Relaxed point defects in AgAlS2 (P3m1)

Each is one defect in a periodic cell, named by the atoms that it adds and removes. Nearby atoms may have rearranged, and its site needn't be the most stable one. Unless it was free, the lattice is the bulk crystal's, which may come from another functional.

One Ag vacancy (Ag17Al18S36), relaxed in r2SCAN:
71
Lattice="-10.5515 0 0 5.2757 -9.1379 0 -15.8272 9.1379 13.7034" pbc="T T T"
S -5.276 -5.075 1.742
S -7.033 -2.031 1.742
S -3.518 -2.031 1.742
S -8.792 -5.076 1.777
S -1.76 -5.076 1.777
S -10.551 -2.059 1.801
S -12.334 1.029 1.801
S -8.769 1.029 1.801
S -5.276 1.014 1.777
Al -7.031 -4.059 3.144
Al -3.521 -4.059 3.144
Al -5.276 -1.02 3.144
Al -10.551 -4.041 3.179
Al -12.313 -1.017 3.16
Al -8.79 -1.017 3.16
Al -14.051 2.021 3.179
Al -10.551 2.034 3.16
Al -7.052 2.021 3.179
S -7.024 -6.078 4.42
S -3.527 -6.078 4.42
S 0 -6.092 4.415
S -8.776 -3.044 4.42
S -5.276 -3.046 4.402
S -1.775 -3.044 4.42
S -10.551 0 4.401
S -7.028 -0.015 4.42
S -3.524 -0.015 4.42
Ag -5.276 -3.046 6.84
Ag -12.351 -2.948 6.839
Ag -8.752 -2.948 6.839
Ag -14.004 -0.084 6.839
Ag -7.099 -0.084 6.839
Ag -10.551 0 6.828
Ag -15.827 3.046 6.835
Ag -12.205 3.032 6.839
Ag -8.898 3.032 6.839
S -14.068 -2.03 8.647
S -10.551 -2.031 8.619
S -7.035 -2.03 8.647
S -15.827 1.01 8.607
S -12.31 1.015 8.619
S -8.793 1.015 8.619
S -17.59 4.064 8.607
S -14.064 4.064 8.607
S -10.551 4.061 8.647
Al -15.827 -1.007 10.033
Al -17.582 2.033 10.001
Al -14.072 2.033 10.001
Al -19.337 5.072 10.033
Al -15.827 5.073 10.001
Al -12.318 5.072 10.033
Al -12.254 -0.983 10.091
Al -8.849 -0.983 10.091
Al -10.551 1.966 10.091
S -17.585 0.007 11.267
S -14.07 0.007 11.267
S -19.338 3.043 11.267
S -15.827 3.046 11.25
S -12.317 3.043 11.267
S -21.103 6.092 11.273
S -17.58 6.087 11.267
S -14.074 6.087 11.267
S -10.551 0 11.357
Ag -17.671 0.15 13.685
Ag -13.984 0.15 13.685
Ag -19.257 2.897 13.685
Ag -12.398 2.897 13.685
Ag -15.827 3.046 13.682
Ag -21.103 6.092 13.694
Ag -17.413 6.09 13.685
Ag -14.241 6.09 13.685

Be in place of one Al atom (Ag12Al11BeS24, charge -1), loosely relaxed in r2SCAN:
48
Lattice="7.0343 0 -6.8517 -3.5172 6.0919 -6.8517 3.5172 6.0919 6.8517" pbc="T T T"
Be 3.514 8.116 -9.582
S 5.262 3.057 -9.3
S -0.016 6.065 -9.321
S 3.511 6.093 -9.251
S 5.258 9.126 -9.25
Ag -0.424 6.331 -6.987
Ag 5.482 2.974 -6.871
Ag 5.234 9.387 -6.851
Ag 3.72 6.02 -6.846
S 5.209 0.957 -5.076
S 0.021 4.023 -5.064
S 3.536 4.03 -5.081
S 7.03 4.133 -5.075
S -1.675 7.059 -5.077
S 1.793 7.092 -5.089
S 5.273 7.122 -5.088
S 3.499 10.121 -5.095
S 7.048 10.165 -5.075
Al 3.531 1.999 -3.725
Al -1.751 5.099 -3.71
Al 1.778 5.065 -3.726
Al 5.276 5.064 -3.729
Al -0.009 8.107 -3.719
Al 3.516 8.118 -3.749
Al 7.029 8.138 -3.731
Al 5.27 11.164 -3.73
S 1.778 3.036 -2.451
S 0.017 6.088 -2.462
S 3.52 6.077 -2.461
S 7.014 6.102 -2.471
S 1.74 9.125 -2.456
S 5.274 9.146 -2.46
S 5.277 3.03 -2.403
Ag 0.002 5.667 -0.114
Ag 7.497 6.31 -0.148
Ag 3.38 6.353 -0.063
Ag 5.128 8.902 -0.058
Ag 2.058 9.229 -0.064
Ag -0.005 0.25 -0.018
Ag 5.015 2.9 -0.005
Ag 1.601 2.968 -0.013
S 3.49 4.045 1.785
S 1.778 7.127 1.771
S 5.238 7.093 1.773
Al 1.72 5.071 3.131
Al 5.261 5.051 3.121
Al 3.516 8.111 3.151
S 3.5 6.065 4.4

Be in place of one Al atom (Ag12Al11BeS24, charge +1), relaxed in r2SCAN:
48
Lattice="7.0343 0 -6.8517 -3.5172 6.0919 -6.8517 3.5172 6.0919 6.8517" pbc="T T T"
S 3.528 6.263 -9.486
S 0.019 6.044 -9.355
S 5.241 3.051 -9.264
S 5.295 9.115 -9.212
Ag 0.213 6.296 -6.977
Ag 3.365 6.427 -7.028
Ag 1.561 3.274 -6.922
Ag 5.571 3.285 -6.875
Ag 7.033 0.561 -6.777
Ag 5.219 9.285 -6.821
S 5.029 0.773 -5.284
S -1.529 6.877 -5.282
S 3.483 3.935 -5.112
S 1.738 6.949 -5.105
S 5.239 6.953 -5.14
S 3.425 9.974 -5.103
S 7.033 10.041 -5.116
S -0.001 3.862 -5.019
S 7.011 3.747 -4.9
Al 5.316 11.165 -3.764
Al 3.545 1.992 -3.723
Al 1.781 4.993 -3.688
Al 5.247 5.006 -3.732
Al -1.762 5.064 -3.747
Al -0.052 8.085 -3.678
Al 3.549 8.087 -3.658
Al 7.036 8.101 -3.697
Be 7.035 2.276 -3.155
S -0.001 6.049 -2.462
S 3.515 6.068 -2.451
S 6.993 6.072 -2.454
S 5.298 9.151 -2.474
S 1.796 3 -2.402
S 5.232 3.023 -2.406
S 1.749 9.083 -2.439
Ag 6.797 6.152 -0.057
Ag 3.422 6.437 -0.055
Ag 1.995 9.296 -0.051
Ag 5.211 3.201 -0.011
Ag 1.52 3.295 0
Ag 0.081 6.148 -0.033
S 3.467 3.957 1.82
S 1.702 6.948 1.805
S 5.187 6.953 1.786
Al 1.757 5.026 3.237
Al 5.232 5.012 3.178
Al 3.518 8.081 3.278
S 3.514 6.076 4.512

Be in place of one Al atom (Ag12Al11BeS24, atomic moments summing to 0.8 μB), loosely relaxed in r2SCAN:
48
Lattice="7.0343 0 -6.8517 -3.5172 6.0919 -6.8517 3.5172 6.0919 6.8517" pbc="T T T"
S 3.503 6.268 -9.542
S 0.035 6.048 -9.371
S 5.24 3.062 -9.269
S 5.306 9.102 -9.206
Ag 3.011 6.489 -7.162
Ag 1.338 3.464 -7.004
Ag 0.088 6.291 -6.983
Ag 5.592 3.245 -6.866
Ag 5.265 8.799 -6.831
S 5.023 0.838 -5.333
S -1.536 6.926 -5.246
S 3.522 3.975 -5.075
S 1.829 7.003 -5.056
S 3.479 10.025 -5.101
S 7.059 10.06 -5.128
S 0.037 3.899 -5.007
S 5.329 6.996 -5.05
S 7.033 3.79 -4.88
Al -1.774 5.064 -3.786
Al 5.291 11.158 -3.845
Al 3.563 2.018 -3.713
Al 1.791 4.994 -3.685
Al 5.25 4.989 -3.698
Al -0.036 8.08 -3.696
Al 3.532 8.086 -3.682
Al 7.037 8.087 -3.692
Be 7.057 2.291 -3.184
S -0.006 6.042 -2.475
S 5.291 9.165 -2.477
S 1.8 2.999 -2.382
S 5.254 3.011 -2.384
S 3.524 6.062 -2.429
S 7.026 6.052 -2.431
S 1.754 9.074 -2.421
Ag 6.708 6.232 -0.054
Ag 0.027 6.299 -0.058
Ag 3.744 6.461 -0.071
Ag 1.534 3.214 0.027
Ag 5.232 3.25 0.007
Ag 1.814 8.962 0.005
Ag 0.037 0.522 0.055
S 3.493 3.981 1.834
S 1.749 6.986 1.822
S 5.217 6.977 1.848
Al 1.773 5.015 3.241
Al 5.259 5 3.197
Al 3.515 8.093 3.283
S 3.512 6.067 4.505

Be in place of one Al atom (Ag12Al11BeS24, charge +3), loosely relaxed in r2SCAN:
48
Lattice="7.0343 0 -6.8517 -3.5172 6.0919 -6.8517 3.5172 6.0919 6.8517" pbc="T T T"
Be 3.465 8.05 -9.873
S 0.068 6.059 -9.375
S 5.197 2.967 -9.273
S 3.48 6.05 -9.322
S 5.189 9.051 -9.292
Ag 4.504 3.468 -7.076
Ag 0.572 6.544 -7.093
Ag 6.497 6.236 -7.002
Ag 3.498 6.368 -6.899
Ag 5.096 9.041 -6.864
S -1.664 7.145 -5.374
S 7.159 4.084 -5.332
S 7.022 1.992 -5.163
S 3.554 3.928 -4.97
S -0.048 3.974 -5.001
S 1.717 7.005 -5.027
S 5.272 7.001 -5.021
S 3.546 10.08 -5.016
S 6.964 10.151 -4.983
Al 1.706 5.031 -3.654
Al 7.015 8.007 -3.656
Al -1.804 4.982 -3.65
Al 5.285 4.993 -3.643
Al -0.077 8.088 -3.645
Al 3.451 8.086 -3.628
Al 3.32 2.074 -3.507
Al 5.285 10.904 -3.496
S 5.254 2.96 -2.454
S -0.077 6.047 -2.483
S 3.485 6.023 -2.452
S 1.633 3.043 -2.353
S 7.03 5.978 -2.436
S 1.707 9.079 -2.407
S 5.246 8.96 -2.346
Ag 2.631 3.393 -0.226
Ag 6.173 6.327 -0.229
Ag 0.009 11.24 -0.228
Ag 5.591 3.237 -0.065
Ag 3.003 6.338 -0.132
Ag 2.188 9.208 -0.074
Ag 5.123 9.121 0.067
S 1.747 7.013 1.842
S 3.564 3.997 1.871
S 5.316 7.058 1.875
Al 1.799 4.99 3.209
Al 5.272 5.011 3.189
Al 3.43 8.055 3.229
S 3.535 6.03 4.439

P in place of one S atom (Ag12Al12PS23, charge -1), loosely relaxed in r2SCAN:
48
Lattice="7.0343 0 -6.8517 -3.5172 6.0919 -6.8517 3.5172 6.0919 6.8517" pbc="T T T"
S 5.286 2.997 -9.301
S -0.036 6.091 -9.308
P 3.517 6.094 -9.268
S 5.301 9.159 -9.301
Ag 5.232 3 -6.875
Ag 1.691 3.235 -6.87
Ag 6.953 6.039 -6.854
Ag 3.344 6.117 -6.907
Ag 0.016 6.184 -6.88
Ag 1.855 9.14 -6.872
Ag 5.348 9.177 -6.873
S 5.259 1.021 -5.108
S 7.044 4.033 -5.069
S 0.006 4.062 -5.052
S 3.519 4.059 -5.07
S -1.706 7.103 -5.102
S 5.29 7.087 -5.07
S 3.542 10.139 -5.068
S 7.048 10.113 -5.096
S 1.782 7.102 -5.049
Al 3.517 2.029 -3.698
Al 1.77 5.067 -3.663
Al 5.276 5.077 -3.688
Al 0.004 8.119 -3.688
Al 3.526 8.112 -3.678
Al 7.031 8.106 -3.699
Al 7.035 2.009 -3.619
Al -1.768 5.081 -3.601
Al 5.3 11.171 -3.62
S 1.753 3.034 -2.438
S 5.253 3.066 -2.443
S 0.038 6.096 -2.423
S 3.523 6.085 -2.428
S 7.04 6.077 -2.445
S 1.766 9.137 -2.444
S 5.267 9.098 -2.434
Ag 1.747 2.943 -0.017
Ag 3.52 6.113 -0.013
Ag 7.127 6.145 -0.024
Ag 10.541 6.094 -0.01
Ag 1.666 9.207 -0.023
S 3.544 4.051 1.753
S 1.769 7.082 1.759
S 5.277 7.102 1.758
Al 1.768 5.074 3.149
Al 5.27 5.072 3.142
Al 3.524 8.109 3.148
S 3.517 6.086 4.4

P in place of one S atom (Ag12Al12PS23, charge +1), relaxed in r2SCAN:
48
Lattice="7.0343 0 -6.8517 -3.5172 6.0919 -6.8517 3.5172 6.0919 6.8517" pbc="T T T"
S 0.041 6.096 -9.367
S 3.505 6.078 -9.267
S 5.313 9.135 -9.301
S 5.276 3.001 -9.216
Ag 6.991 6.226 -6.891
Ag -0.33 6.349 -6.908
Ag 3.823 6.325 -6.908
Ag 1.979 8.993 -6.874
Ag 5.359 9.142 -6.877
Ag 5.189 3.215 -6.815
S 5.683 0.797 -5.28
P -2.018 6.88 -5.177
S 1.502 7.023 -5.18
S 7.002 4.045 -5.061
S 3.548 10.062 -5.076
S -0.017 3.94 -5.044
S 3.508 3.978 -5.008
S 5.215 7.044 -5.001
S 7.017 9.926 -5.015
Al -1.795 4.986 -3.651
Al 1.684 5.082 -3.717
Al 5.331 11.116 -3.703
Al 7.044 2.059 -3.622
Al 5.255 5.046 -3.635
Al 7.057 8.059 -3.585
Al 0.148 8.225 -3.582
Al 3.629 8.165 -3.567
Al 3.332 2.118 -3.499
S -0.052 6.134 -2.475
S 3.457 6.095 -2.455
S 5.248 3.001 -2.43
S 7.046 6.036 -2.405
S 5.327 9.143 -2.353
S 1.851 9.182 -2.405
S 1.643 3.101 -2.334
Ag 0.266 0.152 -0.229
Ag 3.367 6.365 -0.055
Ag 7.123 6.491 -0.009
Ag 5.206 9.144 0.043
Ag 1.649 9.237 0.003
Ag 1.77 2.877 0.099
S 3.527 3.984 1.726
S 1.74 7.041 1.778
S 5.371 7.058 1.751
Al 1.752 5.032 3.097
Al 5.322 5.054 3.059
Al 3.486 8.115 3.194
S 3.537 6.036 4.282

P in place of one S atom (Ag12Al12PS23, atomic moments summing to 0.6 μB), relaxed in r2SCAN:
48
Lattice="7.0343 0 -6.8517 -3.5172 6.0919 -6.8517 3.5172 6.0919 6.8517" pbc="T T T"
S 5.289 3.02 -9.257
S 0.016 6.062 -9.323
S 3.511 6.065 -9.304
S 5.276 9.142 -9.254
Ag 6.99 6.213 -6.86
Ag 3.858 6.345 -6.939
Ag -0.274 6.379 -6.909
Ag 1.938 8.92 -6.869
Ag 5.211 3.151 -6.844
Ag 5.37 9.067 -6.843
S 5.317 0.937 -5.103
S 0.015 3.963 -5.066
S 3.528 4.004 -5.056
S 7.008 4.052 -5.058
P -1.825 6.997 -5.082
S 1.676 7.046 -5.088
S 3.498 10.071 -5.073
S 7.01 10.052 -5.055
S 5.236 7.062 -5.014
Al 3.511 2.017 -3.671
Al -1.735 5.022 -3.679
Al 1.742 5.037 -3.707
Al 5.267 5.034 -3.658
Al 5.272 11.125 -3.714
Al 7.045 2.057 -3.648
Al 3.508 8.125 -3.649
Al 7.041 8.117 -3.627
Al 0.028 8.151 -3.615
S 1.757 3.039 -2.421
S 5.268 3.014 -2.417
S 0.003 6.078 -2.432
S 3.49 6.073 -2.444
S 7.033 6.069 -2.433
S 1.769 9.141 -2.404
S 5.276 9.126 -2.405
Ag 0.262 0.306 -0.093
Ag 3.333 6.398 -0.055
Ag 7.08 6.531 -0.066
Ag 1.802 2.844 0.024
Ag 5.21 9.046 0.008
Ag 1.679 9.149 0.016
S 3.489 3.999 1.763
S 5.289 7.043 1.765
S 1.744 7.069 1.8
Al 1.76 5.037 3.141
Al 5.284 5.033 3.12
Al 3.536 8.108 3.181
S 3.516 6.056 4.371

P in place of one S atom (Ag12Al12PS23, charge +2, atomic moments summing to 0.6 μB), loosely relaxed in r2SCAN:
48
Lattice="7.0343 0 -6.8517 -3.5172 6.0919 -6.8517 3.5172 6.0919 6.8517" pbc="T T T"
S 3.671 6.092 -9.296
S 5.338 2.87 -9.247
S 5.361 9.137 -9.239
S 0.206 6.17 -9.112
Ag 4.818 2.617 -6.894
Ag 6.918 6.036 -6.903
Ag 3.523 6.608 -6.922
Ag 4.943 9.38 -6.875
Ag -0.398 6.141 -6.685
P -1.747 7.785 -5.475
S 3.554 3.981 -5.053
S -0.006 4.074 -5.079
S 6.969 4.15 -5.069
S 5.311 7.142 -5.088
S 5.385 0.957 -5.013
S 1.828 7.049 -5.021
S 3.503 10.148 -4.963
S 7.135 10.208 -5.045
Al 1.802 5.029 -3.738
Al 5.261 5.087 -3.675
Al 7.09 8.07 -3.742
Al 3.644 2.069 -3.591
Al 7.12 2.061 -3.624
Al 3.597 8.065 -3.649
Al 5.388 11.163 -3.597
Al -1.702 4.837 -3.514
Al 0.2 8.152 -3.462
Al 2.047 11.285 -3.413
S 1.766 3.005 -2.481
S 0.01 6.071 -2.485
S 7.07 6.071 -2.477
S 5.367 3.069 -2.38
S 3.531 6.044 -2.415
S 5.364 9.116 -2.428
S 1.896 9.185 -2.368
Ag 0.615 3.161 -0.354
Ag 3.905 6.349 -0.064
Ag 0.01 0.032 -0.046
Ag 7 5.97 -0.049
Ag 5.407 9.054 0.002
Ag 1.748 9.266 0.036
Ag 5.326 3.172 0.057
S 3.125 3.428 1.556
S 1.858 7.026 1.702
S 5.367 6.987 1.825
Al 1.736 5.017 3.107
Al 3.573 8.031 3.095
S 3.57 5.968 4.318

P in place of one S atom (Ag12Al12PS23, charge +3), relaxed in r2SCAN:
48
Lattice="7.0343 0 -6.8517 -3.5172 6.0919 -6.8517 3.5172 6.0919 6.8517" pbc="T T T"
Al 3.635 8.041 -9.819
S 0.064 6.075 -9.353
S 5.288 2.826 -9.213
S 3.554 5.909 -9.199
S 5.426 9.172 -9.15
Ag 4.299 3.188 -7.081
Ag 0.55 6.465 -7.065
Ag 6.72 5.872 -7.023
Ag -2.849 6.096 -6.854
Ag 3.58 6.081 -6.789
Ag 5.331 9.173 -6.75
P 7.148 1.902 -5.289
S 6.996 4.058 -5.283
S 5.163 1.046 -5.244
S 5.313 7.061 -5.125
S 3.554 10.142 -5.106
S 7.126 10.298 -5.098
S -0.007 3.98 -4.959
S 3.529 4.068 -4.994
S 1.673 7.09 -5.044
Al 3.492 2.034 -3.676
Al 1.75 5.049 -3.715
Al 5.287 5.013 -3.697
Al 7.077 8.045 -3.738
Al 3.614 8.1 -3.746
Al 5.33 11.158 -3.744
Al -1.74 4.749 -3.536
Al 0.185 8.197 -3.484
S -0.089 6.094 -2.553
S 7.034 6.009 -2.507
S 3.508 6.085 -2.493
S 5.348 9.102 -2.531
S 1.759 3.045 -2.433
S 5.269 3.025 -2.388
S 1.93 9.151 -2.424
Ag 2.634 6.503 -0.321
Ag 5.091 8.195 -0.316
Ag 2.421 3.38 -0.191
Ag 2.491 9.656 -0.19
Ag 7.092 6.012 -0.102
Ag 5.351 3.165 0.025
S 1.803 7.019 1.837
S 5.329 7.056 1.805
S 3.473 3.919 1.884
Al 1.819 5.07 3.21
Al 5.312 5.062 3.152
Al 3.573 8.006 3.201
S 3.607 6.012 4.454
